Relaxed crystal structures

TbRu2Ge2 (I4/mmm), relaxed in r2SCAN:
{"group": "I4/mmm", "cell": {"a": 4.24, "c": 9.809}, "sites": [["Tb", "2a", 0, 0, 0], ["Ru", "4d", 0, 0.5, 0.25], ["Ge", "4e", 0, 0, 0.369]]}

Er2Ru3Ge5 (Ibam), relaxed in r2SCAN:
{"group": "Ibam", "cell": {"a": 9.764, "b": 12.407, "c": 5.707}, "sites": [["Er", "8j", 0.2308, 0.3596, 0], ["Ru", "4a", 0, 0, 0.25], ["Ru", "8j", 0.0915, 0.6478, 0], ["Ge", "4b", 0.5, 0, 0.25], ["Ge", "8g", 0, 0.2068, 0.25], ["Ge", "8j", 0.1758, 0.0877, 0]]}

Tb2RuGe2 (C2/m), relaxed in r2SCAN:
{"group": "C2/m", "cell": {"a": 10.789, "b": 4.281, "c": 10.216, "beta": 118.58}, "sites": [["Tb", "4i", 0.0003, 0, 0.1726], ["Tb", "4i", 0.184, 0, 0.6113], ["Ru", "4i", 0.2712, 0, 0.1269], ["Ge", "4i", 0.3528, 0, 0.9347], ["Ge", "4i", 0.4897, 0, 0.6248]]}

Ho3Ru2Ge3 (Cmcm), relaxed in r2SCAN:
{"group": "Cmcm", "cell": {"a": 4.23, "b": 10.752, "c": 13.846}, "sites": [["Ho", "4c", 0, 0.1468, 0.25], ["Ho", "8f", 0, 0.4209, 0.1125], ["Ru", "8f", 0, 0.2866, 0.5822], ["Ge", "4c", 0, 0.8362, 0.25], ["Ge", "8f", 0, 0.1164, 0.0406]]}

Pr3Ru2Ge2 (Pbcm), relaxed in r2SCAN:
{"group": "Pbcm", "cell": {"a": 5.781, "b": 7.989, "c": 13.723}, "sites": [["Pr", "4d", 0.1286, 0.2378, 0.25], ["Pr", "8e", 0.3494, 0.5968, 0.0985], ["Ru", "8e", 0.1465, 0.5298, 0.5894], ["Ge", "4c", 0.1108, 0.25, 0], ["Ge", "4d", 0.3597, 0.8896, 0.25]]}
